Relaxed structures from a DFT study of Cu on Ti's site at the top of the slip by 1/2[1-10] on (110) in TiN (Fm-3m)

They can include metastable forms and reference structures, such as a clean host or a free molecule. Learned potentials proposed many of the starting structures, and made any amorphous part.

A guest at one site (CuN60Ti59), relaxed in r2SCAN with the slip held:
120
Lattice="5.9855 -4.2324 0 5.9855 4.2324 0 0 -2.1162 22.8036" pbc="T T T"
Ti 4.489 -2.116 0.801
Ti 7.482 -2.115 0.794
N 1.496 0 0.797
N 4.489 0 0.796
N 7.482 0 0.797
N 10.475 0 0.796
Ti 4.489 2.116 0.801
Ti 7.482 2.115 0.799
Ti 5.986 -4.232 2.303
N 2.993 -2.116 2.296
N 5.986 -2.116 2.296
N 8.978 -2.116 2.296
Ti 2.993 0 2.303
Ti 5.985 -0.001 2.305
Ti 8.979 -0.001 2.305
N 5.985 2.116 2.296
Ti 4.487 -2.116 3.783
Ti 7.482 -2.118 3.78
N 1.496 0 3.792
N 4.49 0 3.79
N 7.482 0 3.791
N 10.473 0 3.79
Ti 4.491 2.116 3.783
Ti 7.482 2.118 3.78
Ti 5.982 -4.232 5.277
N 2.992 -2.117 5.29
N 5.987 -2.115 5.29
N 8.977 -2.115 5.29
Ti 2.996 0 5.277
Ti 5.985 0 5.284
Ti 8.979 0 5.284
N 5.987 2.116 5.29
Ti 4.489 -2.116 6.798
Ti 7.482 -2.114 6.803
N 1.496 0 6.77
N 4.494 0 6.781
N 7.482 0 6.784
N 10.47 0 6.781
Ti 4.489 2.116 6.798
Ti 7.482 2.115 6.801
Ti 5.978 -4.233 8.29
N 2.988 -2.115 8.31
N 5.99 -2.118 8.31
N 8.974 -2.118 8.31
Ti 3 0 8.29
Ti 5.993 0.001 8.298
Ti 8.97 0.001 8.298
N 5.99 2.118 8.31
N 1.496 -0.001 9.65
Ti 7.482 -2.159 9.724
Ti 4.49 -2.116 9.705
N 4.476 0 9.724
N 7.482 0 9.724
N 10.487 0 9.724
Ti 4.489 2.117 9.705
Ti 7.482 2.159 9.724
Cu 7.482 -4.233 11.601
Ti 4.523 -4.232 11.738
N 4.489 -2.116 11.692
N 10.475 -2.116 11.692
N 7.482 -2.033 11.713
Ti 4.455 0 11.738
Ti 7.482 -0.001 11.683
N 7.482 2.033 11.713
N 5.961 -4.232 13.121
Ti 2.982 -2.106 13.101
Ti 5.998 -2.127 13.102
Ti 8.966 -2.127 13.102
N 3.017 0 13.121
N 5.979 0 13.095
N 8.984 0 13.095
Ti 5.997 2.127 13.101
Ti 7.482 -4.233 14.574
N 1.496 -2.116 14.621
N 4.489 -2.116 14.617
N 7.482 -2.117 14.621
N 10.475 -2.116 14.617
Ti 7.482 0.001 14.59
Ti 4.46 -4.233 14.664
Ti 4.518 0 14.664
N 5.991 -4.232 16.111
Ti 3 -2.109 16.116
Ti 5.98 -2.123 16.114
Ti 8.984 -2.123 16.114
N 2.987 0 16.111
N 6 0 16.127
N 8.964 0 16.127
Ti 5.978 2.123 16.116
Ti 4.492 -4.232 17.624
Ti 7.482 -4.233 17.611
N 1.496 -2.114 17.614
N 4.489 -2.116 17.616
N 7.482 -2.118 17.614
N 10.475 -2.116 17.616
Ti 4.487 0 17.624
Ti 7.482 0 17.607
N 5.988 -4.232 19.11
Ti 2.994 -2.117 19.11
Ti 5.983 -2.115 19.108
Ti 8.981 -2.115 19.108
N 2.99 0 19.11
N 5.988 0 19.11
N 8.976 0 19.11
Ti 5.984 2.115 19.11
Ti 4.49 -4.232 20.609
Ti 7.482 -4.23 20.608
N 1.496 -2.116 20.608
N 4.49 -2.116 20.609
N 7.482 -2.116 20.608
N 10.474 -2.116 20.609
Ti 4.488 0 20.609
Ti 7.482 -0.002 20.61
N 5.985 -4.232 22.104
Ti 2.991 -2.118 22.101
Ti 5.986 -2.115 22.102
Ti 8.978 -2.115 22.102
N 2.993 0 22.104
N 5.985 0 22.105
N 8.979 0 22.105
Ti 5.987 2.115 22.101

A guest at one site (CuN60Ti59), relaxed in r2SCAN with the slip held:
120
Lattice="5.9855 -4.2324 0 5.9855 4.2324 0 0 -2.1162 22.8036" pbc="T T T"
Ti 4.489 -2.118 0.804
Ti 7.482 -2.118 0.804
N 1.497 0 0.803
N 4.49 0 0.805
N 7.481 0 0.805
N 10.474 0 0.803
Ti 4.49 2.118 0.803
Ti 7.481 2.118 0.803
Ti 5.985 -4.233 2.305
N 2.993 -2.116 2.3
N 5.985 -2.116 2.299
N 8.978 -2.116 2.3
Ti 2.991 0 2.309
Ti 5.985 0.001 2.302
Ti 8.979 0 2.309
N 5.985 2.116 2.301
Ti 4.491 -2.116 3.785
Ti 7.48 -2.116 3.785
N 1.497 0 3.793
N 4.488 0 3.792
N 7.483 0 3.792
N 10.474 0 3.793
Ti 4.489 2.116 3.784
Ti 7.482 2.116 3.784
Ti 5.985 -4.234 5.275
N 2.99 -2.116 5.285
N 5.985 -2.116 5.292
N 8.981 -2.116 5.285
Ti 2.993 0 5.286
Ti 5.985 0.001 5.273
Ti 8.978 0 5.286
N 5.985 2.116 5.29
Ti 4.485 -2.116 6.789
Ti 7.486 -2.116 6.789
N 1.496 0 6.779
N 4.489 0 6.779
N 7.482 0 6.779
N 10.475 0 6.779
Ti 4.486 2.116 6.796
Ti 7.485 2.116 6.796
Ti 5.985 -4.239 8.286
N 2.992 -2.116 8.292
N 5.985 -2.117 8.279
N 8.979 -2.116 8.292
Ti 2.992 0 8.301
Ti 5.985 0.007 8.285
Ti 8.979 0 8.301
N 5.985 2.116 8.318
Ti 4.481 -2.115 9.684
Ti 7.49 -2.115 9.684
N 1.493 -0.007 9.718
N 4.494 0.007 9.718
N 7.477 0.007 9.718
N 10.478 -0.007 9.718
Ti 4.478 2.116 9.706
Ti 7.493 2.116 9.706
N 4.201 -2.116 11.612
N 7.77 -2.116 11.612
N 1.459 -2.116 11.722
N 10.512 -2.116 11.722
Ti 1.499 -0.03 11.726
Ti 4.486 0.03 11.726
Ti 7.485 0.03 11.726
Ti 10.472 -0.03 11.726
Cu 5.985 -2.115 12.09
N 5.985 -4.213 13.115
N 2.993 0 13.133
N 5.985 -0.019 13.116
N 8.978 0 13.133
Ti 5.985 2.115 13.139
Ti 3.022 -2.117 13.193
Ti 8.949 -2.117 13.193
Ti 4.518 -4.186 14.617
Ti 7.453 -4.186 14.617
N 1.488 -2.116 14.649
N 10.483 -2.116 14.649
Ti 4.517 -0.046 14.616
Ti 7.454 -0.046 14.616
N 4.44 -2.116 14.693
N 7.531 -2.116 14.693
N 5.985 -4.229 16.135
Ti 5.985 -2.116 16.06
N 2.993 0 16.136
N 5.985 -0.003 16.135
N 8.978 0 16.136
Ti 5.985 2.117 16.131
Ti 2.945 -2.116 16.172
Ti 9.026 -2.116 16.172
Ti 4.489 -4.22 17.639
Ti 7.482 -4.22 17.639
N 1.488 -2.116 17.642
N 4.492 -2.116 17.621
N 7.479 -2.116 17.621
N 10.483 -2.116 17.642
Ti 4.488 -0.013 17.639
Ti 7.482 -0.013 17.639
N 5.985 -4.23 19.127
Ti 2.989 -2.116 19.131
Ti 5.985 -2.116 19.117
Ti 8.982 -2.116 19.131
N 2.993 0 19.121
N 5.985 -0.003 19.127
N 8.978 0 19.121
Ti 5.985 2.117 19.089
Ti 4.487 -4.232 20.619
Ti 7.484 -4.232 20.619
N 1.493 -2.116 20.624
N 4.489 -2.116 20.619
N 7.482 -2.116 20.619
N 10.478 -2.116 20.624
Ti 4.486 0 20.62
Ti 7.485 0 20.62
N 5.985 -4.232 22.113
Ti 2.999 -2.116 22.119
Ti 5.985 -2.117 22.11
Ti 8.972 -2.116 22.119
N 2.993 0 22.113
N 5.985 -0.001 22.112
N 8.978 0 22.113
Ti 5.985 2.117 22.115

A guest at one site (CuN60Ti59), relaxed in r2SCAN with the slip held:
120
Lattice="5.9855 -4.2324 0 5.9855 4.2324 0 0 -2.1162 22.8036" pbc="T T T"
Ti 4.492 -2.116 0.799
Ti 7.482 -2.116 0.796
N 1.496 0 0.797
N 4.489 0 0.797
N 7.482 0 0.797
N 10.474 0 0.797
Ti 4.486 2.116 0.799
Ti 7.482 2.116 0.8
Ti 5.986 -4.233 2.3
N 2.993 -2.116 2.294
N 5.987 -2.116 2.295
N 8.977 -2.116 2.295
Ti 2.992 -0.001 2.3
Ti 5.985 0.001 2.3
Ti 8.978 0.001 2.3
N 5.986 2.116 2.294
Ti 4.487 -2.116 3.779
Ti 7.482 -2.117 3.779
N 1.496 0 3.788
N 4.489 0 3.788
N 7.482 0 3.788
N 10.475 0 3.788
Ti 4.491 2.116 3.779
Ti 7.482 2.117 3.78
Ti 5.985 -4.233 5.278
N 2.993 -2.116 5.287
N 5.986 -2.116 5.286
N 8.978 -2.116 5.286
Ti 2.993 0 5.278
Ti 5.985 0 5.277
Ti 8.978 0 5.277
N 5.985 2.117 5.287
Ti 4.489 -2.116 6.789
Ti 7.482 -2.114 6.794
N 1.496 0 6.779
N 4.489 0 6.777
N 7.482 -0.001 6.775
N 10.474 0 6.777
Ti 4.489 2.116 6.789
Ti 7.482 2.114 6.793
Ti 5.988 -4.232 8.29
N 2.989 -2.116 8.298
N 5.989 -2.116 8.3
N 8.975 -2.116 8.3
Ti 2.991 0 8.29
Ti 5.988 0 8.287
Ti 8.976 0 8.287
N 5.989 2.116 8.298
Ti 4.488 -2.116 9.69
Ti 7.482 -2.124 9.707
N 1.496 0 9.74
N 4.486 0 9.704
N 7.482 0 9.717
N 10.477 0 9.704
Ti 4.49 2.116 9.69
Ti 7.482 2.125 9.708
N 1.496 -2.107 11.701
N 4.49 -2.116 11.683
N 7.482 -2.125 11.702
N 10.474 -2.116 11.683
Ti 4.558 -0.001 11.677
Ti 7.482 -0.001 11.707
Ti 10.405 -0.001 11.677
Ti 7.482 -4.232 11.76
N 5.926 -4.232 13.018
N 3.052 0 13.018
Ti 2.991 -2.113 13.127
Ti 5.987 -2.12 13.127
Ti 8.977 -2.12 13.127
N 5.998 0 13.125
N 8.965 0 13.125
Ti 5.987 2.119 13.127
Ti 4.485 -4.232 14.617
N 1.496 -2.149 14.62
N 4.489 -2.116 14.625
N 7.482 -2.083 14.621
N 10.475 -2.116 14.625
Ti 4.493 0 14.617
Ti 7.482 0 14.598
Cu 7.482 -4.233 14.736
Ti 2.987 -2.093 16.108
Ti 5.991 -2.139 16.108
Ti 8.973 -2.139 16.108
N 5.989 0 16.117
N 8.975 0 16.117
Ti 5.991 2.14 16.108
N 5.928 -4.232 16.167
N 3.051 0 16.167
Ti 7.482 -4.232 17.602
N 1.496 -2.114 17.61
N 4.489 -2.116 17.613
N 7.482 -2.118 17.61
N 10.475 -2.116 17.613
Ti 7.482 0 17.613
Ti 4.455 -4.232 17.653
Ti 4.523 0 17.653
N 5.987 -4.232 19.111
Ti 2.995 -2.11 19.102
Ti 5.985 -2.122 19.103
Ti 8.979 -2.122 19.103
N 2.991 0 19.111
N 5.995 0 19.121
N 8.969 0 19.121
Ti 5.984 2.122 19.102
Ti 4.488 -4.232 20.613
Ti 7.482 -4.233 20.609
N 1.496 -2.114 20.61
N 4.489 -2.116 20.61
N 7.482 -2.119 20.61
N 10.475 -2.116 20.61
Ti 4.49 0 20.613
Ti 7.482 0 20.594
N 5.986 -4.232 22.103
Ti 2.994 -2.117 22.108
Ti 5.985 -2.116 22.106
Ti 8.978 -2.116 22.106
N 2.992 0 22.103
N 5.988 0 22.106
N 8.976 0 22.106
Ti 5.985 2.116 22.108

A guest at one site (CuN60Ti59), relaxed in r2SCAN with the slip held:
120
Lattice="5.9855 -4.2324 0 5.9855 4.2324 0 0 -2.1162 22.8036" pbc="T T T"
Ti 4.451 -2.116 0.83
Ti 7.482 -2.116 0.762
N 1.496 0.001 0.793
N 4.489 0 0.795
N 7.482 -0.001 0.794
N 10.475 0 0.795
Ti 4.527 2.116 0.83
Ti 7.482 2.116 0.779
Ti 5.981 -4.225 2.299
N 2.98 -2.116 2.306
N 5.986 -2.116 2.291
N 8.978 -2.116 2.291
Ti 2.997 0.007 2.299
Ti 5.983 -0.007 2.299
Ti 8.981 -0.007 2.299
N 5.998 2.116 2.306
Ti 4.489 -2.116 3.789
Ti 7.482 -2.116 3.778
N 1.496 0.003 3.789
N 4.489 0 3.789
N 7.482 -0.003 3.79
N 10.475 0 3.789
Ti 4.49 2.116 3.789
Ti 7.482 2.116 3.767
Ti 5.983 -4.232 5.28
N 2.992 -2.116 5.289
N 5.987 -2.116 5.287
N 8.977 -2.116 5.287
Ti 2.995 0 5.28
Ti 5.983 0 5.279
Ti 8.981 0 5.279
N 5.987 2.116 5.289
Ti 4.49 -2.116 6.794
Ti 7.482 -2.116 6.791
N 1.496 0 6.778
N 4.489 0 6.779
N 7.482 0 6.778
N 10.474 0 6.779
Ti 4.488 2.116 6.794
Ti 7.482 2.116 6.793
Ti 5.986 -4.234 8.288
N 2.993 -2.116 8.3
N 5.986 -2.116 8.301
N 8.978 -2.116 8.301
Ti 2.992 -0.001 8.288
Ti 5.985 0.001 8.29
Ti 8.979 0.001 8.29
N 5.985 2.116 8.3
Ti 4.488 -2.116 9.699
Ti 7.482 -2.116 9.699
N 1.496 0 9.714
N 4.488 0 9.714
N 7.482 -0.001 9.715
N 10.475 0 9.714
Ti 4.49 2.116 9.699
Ti 7.482 2.117 9.7
Ti 4.49 -4.232 11.708
Ti 7.482 -4.234 11.712
N 1.496 -2.118 11.694
N 4.489 -2.115 11.692
N 7.482 -2.115 11.694
N 10.475 -2.115 11.692
Ti 4.488 0 11.708
Ti 7.482 0 11.71
N 5.987 -4.232 13.106
Ti 2.994 -2.115 13.116
Ti 5.985 -2.117 13.115
Ti 8.979 -2.117 13.115
N 2.992 0 13.106
N 5.986 0 13.104
N 8.978 0 13.104
Ti 5.985 2.117 13.116
Ti 4.491 -4.233 14.61
Ti 7.482 -4.232 14.615
N 1.496 -2.113 14.628
N 4.489 -2.116 14.63
N 7.482 -2.119 14.629
N 10.474 -2.116 14.63
Ti 4.488 0 14.61
Ti 7.482 -0.001 14.633
N 5.986 -4.233 16.124
Ti 2.993 -2.107 16.133
Ti 5.983 -2.125 16.133
Ti 8.98 -2.125 16.133
N 2.992 0 16.124
N 5.996 0 16.108
N 8.967 0 16.108
Ti 5.985 2.125 16.133
Ti 4.444 -4.232 17.594
Ti 7.482 -4.232 17.646
N 1.496 -2.115 17.625
N 4.489 -2.116 17.621
N 7.482 -2.117 17.626
N 10.474 -2.116 17.621
Ti 4.534 0 17.594
Ti 7.482 -0.001 17.642
N 5.926 -4.232 19.063
Ti 2.989 -2.097 19.116
Ti 5.989 -2.135 19.118
Ti 8.974 -2.135 19.118
N 3.052 0 19.063
N 5.984 0 19.118
N 8.979 0 19.118
Ti 5.989 2.135 19.116
Cu 7.482 -4.233 20.482
Ti 4.497 -4.232 20.621
N 1.496 -2.158 20.62
N 4.489 -2.116 20.612
N 7.482 -2.074 20.62
N 10.475 -2.116 20.612
Ti 4.481 0 20.621
Ti 7.482 0 20.601
Ti 2.984 -2.088 22.093
Ti 5.994 -2.144 22.094
Ti 8.969 -2.144 22.094
N 5.987 0 22.101
N 8.977 0 22.101
Ti 5.994 2.144 22.093
N 5.936 -4.232 22.154
N 3.042 0 22.154

A guest at one site (CuN60Ti59), relaxed in r2SCAN with the slip held:
120
Lattice="5.9855 -4.2324 0 5.9855 4.2324 0 0 -2.1162 22.8036" pbc="T T T"
Ti 4.495 -2.095 0.786
Ti 7.476 -2.095 0.786
N 1.495 0 0.79
N 4.436 0 0.843
N 7.535 0 0.843
N 10.476 0 0.79
Ti 4.495 2.095 0.787
Ti 7.476 2.095 0.787
Ti 5.985 -4.232 2.288
N 2.993 -2.116 2.291
N 5.985 -2.115 2.289
N 8.978 -2.116 2.291
Ti 2.955 0 2.331
Ti 5.985 0 2.275
Ti 9.016 0 2.331
N 5.985 2.115 2.289
Ti 4.487 -2.109 3.777
Ti 7.484 -2.109 3.777
N 1.485 0 3.8
N 4.489 0 3.782
N 7.482 0 3.782
N 10.486 0 3.8
Ti 4.488 2.109 3.776
Ti 7.483 2.109 3.776
Ti 5.985 -4.232 5.261
N 2.993 -2.116 5.285
N 5.985 -2.113 5.286
N 8.978 -2.116 5.285
Ti 2.998 0 5.281
Ti 5.985 -0.001 5.276
Ti 8.972 0 5.281
N 5.985 2.113 5.286
Ti 4.488 -2.119 6.794
Ti 7.483 -2.119 6.794
N 1.495 0 6.779
N 4.489 0 6.777
N 7.482 0 6.777
N 10.476 0 6.779
Ti 4.488 2.119 6.794
Ti 7.483 2.119 6.794
Ti 5.985 -4.232 8.291
N 2.993 -2.117 8.299
N 5.985 -2.117 8.299
N 8.978 -2.117 8.299
Ti 2.996 0 8.29
Ti 5.985 0.001 8.283
Ti 8.975 0 8.29
N 5.985 2.116 8.3
Ti 4.49 -2.116 9.697
Ti 7.481 -2.116 9.697
N 1.496 0 9.713
N 4.491 0 9.714
N 7.48 0 9.714
N 10.475 0 9.713
Ti 4.488 2.117 9.697
Ti 7.482 2.117 9.697
Ti 4.488 -4.233 11.709
Ti 7.482 -4.233 11.709
N 1.496 -2.116 11.693
N 4.491 -2.116 11.692
N 7.48 -2.116 11.692
N 10.475 -2.116 11.693
Ti 4.49 0 11.709
Ti 7.481 0 11.709
N 5.985 -4.232 13.106
Ti 2.996 -2.116 13.116
Ti 5.985 -2.117 13.122
Ti 8.975 -2.116 13.116
N 2.993 0 13.107
N 5.985 0.001 13.107
N 8.978 0 13.107
Ti 5.985 2.116 13.115
Ti 4.488 -4.235 14.612
Ti 7.483 -4.235 14.612
N 1.495 -2.116 14.627
N 4.489 -2.116 14.629
N 7.482 -2.116 14.629
N 10.476 -2.116 14.627
Ti 4.488 0.002 14.612
Ti 7.483 0.002 14.612
N 5.985 -4.229 16.12
Ti 2.998 -2.116 16.125
Ti 5.985 -2.115 16.13
Ti 8.972 -2.116 16.125
N 2.993 0 16.121
N 5.985 -0.003 16.12
N 8.978 0 16.121
Ti 5.985 2.116 16.145
Ti 4.488 -4.225 17.63
Ti 7.483 -4.225 17.63
N 1.485 -2.116 17.606
N 4.489 -2.116 17.623
N 7.482 -2.116 17.623
N 10.486 -2.116 17.606
Ti 4.487 -0.007 17.629
Ti 7.484 -0.007 17.629
N 5.985 -4.231 19.117
Ti 2.955 -2.116 19.075
Ti 5.985 -2.116 19.131
Ti 9.016 -2.116 19.075
N 2.993 0 19.115
N 5.985 -0.001 19.117
N 8.978 0 19.115
Ti 5.985 2.116 19.118
Ti 4.495 -4.211 20.619
Ti 7.476 -4.211 20.619
N 1.495 -2.116 20.616
N 4.436 -2.116 20.563
N 7.535 -2.116 20.563
N 10.476 -2.116 20.616
Ti 4.495 -0.021 20.62
Ti 7.476 -0.021 20.62
N 5.985 -4.278 22.105
Ti 3.01 -2.116 22.105
Cu 5.985 -2.116 22.105
Ti 8.961 -2.116 22.105
N 2.993 0 22.105
N 5.985 0.046 22.105
N 8.978 0 22.105
Ti 5.985 2.116 22.105
